Relaxed structures: In0.8125Ga0.1875P/In0.5625Ga0.4375As0.5P0.5 on InP(001)

Each layer is strained to the substrate's lattice, and an alloy is one quasirandom cell.

A superlattice of the two layers (As12Ga15In33P36), relaxed in r2SCAN:
96
Lattice="8.3226 0 0 0 8.3226 0 0 0 34.1788" pbc="T T T"
In 4.208 0.037 0.75
In 8.258 0.001 0.712
In 8.282 4.168 0.675
Ga 4.207 4.131 0.756
P 2.167 4.134 2.004
P 2.072 0.024 2.117
P 6.161 4.252 2.143
P 6.23 8.222 2.274
In 2.109 6.204 3.501
In 2.107 2.117 3.554
In 6.217 2.115 3.575
Ga 6.203 6.197 3.562
P 8.23 6.224 4.852
P 0.006 2.084 4.968
P 4.242 6.141 4.962
P 4.156 2.18 5.06
Ga 4.177 4.179 6.365
In 8.31 4.184 6.371
In 4.173 8.3 6.378
In 8.305 8.289 6.379
P 2.185 4.177 7.708
P 6.139 4.164 7.733
P 2.088 8.315 7.834
P 6.23 -0.001 7.859
In 2.116 6.202 9.248
In 2.118 2.128 9.256
In 6.207 2.125 9.265
In 6.205 6.2 9.257
P 8.317 2.102 10.696
P 0.002 6.22 10.659
P 4.17 2.192 10.8
P 4.157 6.138 10.761
Ga 4.172 4.192 12.138
In 4.167 8.303 12.123
In 8.307 8.3 12.13
In 8.308 4.183 12.169
P 2.202 4.177 13.483
P 6.118 4.265 13.545
P 6.221 8.215 13.61
P 2.09 8.312 13.565
In 6.181 2.092 14.928
In 2.154 2.106 14.961
In 2.14 6.219 15.01
Ga 6.183 6.228 14.95
P 8.193 6.22 16.248
P 8.316 2.096 16.282
P 4.184 2.08 16.507
P 4.296 6.239 16.455
In 8.24 4.155 17.734
In 8.274 8.322 17.706
Ga 4.214 0 17.753
Ga 4.248 4.158 17.759
As 2.17 4.184 19.077
As 2.176 8.305 19.118
P 6.149 4.069 19.197
As 6.146 0.096 19.257
Ga 6.189 2.164 20.633
In 6.218 6.173 20.643
In 2.123 2.108 20.652
In 2.098 6.222 20.685
P 8.198 2.102 21.941
P 4.279 2.198 22.079
P 8.307 6.226 22.087
As 4.173 6.124 22.256
In 8.229 0.043 23.468
In 4.241 0.094 23.525
In 8.287 4.118 23.518
Ga 4.205 4.055 23.585
P 2.177 4.028 24.87
As 2.068 0.114 24.951
P 6.151 4.138 24.981
P 6.241 0.011 25.064
Ga 2.077 2.144 26.314
Ga 6.252 2.094 26.292
In 2.141 6.168 26.295
Ga 6.193 6.22 26.27
P 8.314 2.116 27.513
As 8.211 6.214 27.639
As 4.179 2.095 27.699
As 4.287 6.226 27.831
Ga 4.204 0.051 29.115
In 8.289 0.095 29.055
In 8.235 4.069 29.114
Ga 4.254 4.107 29.163
As 2.174 0.039 30.488
As 2.164 4.131 30.463
As 6.153 0.142 30.602
P 6.157 4.027 30.599
In 2.082 6.232 31.987
In 6.233 6.198 31.953
In 2.128 2.105 32.102
Ga 6.185 2.143 32.067
P 8.195 2.081 33.38
P 8.308 6.253 33.405
P 4.283 2.189 33.53
As 4.171 6.145 33.538
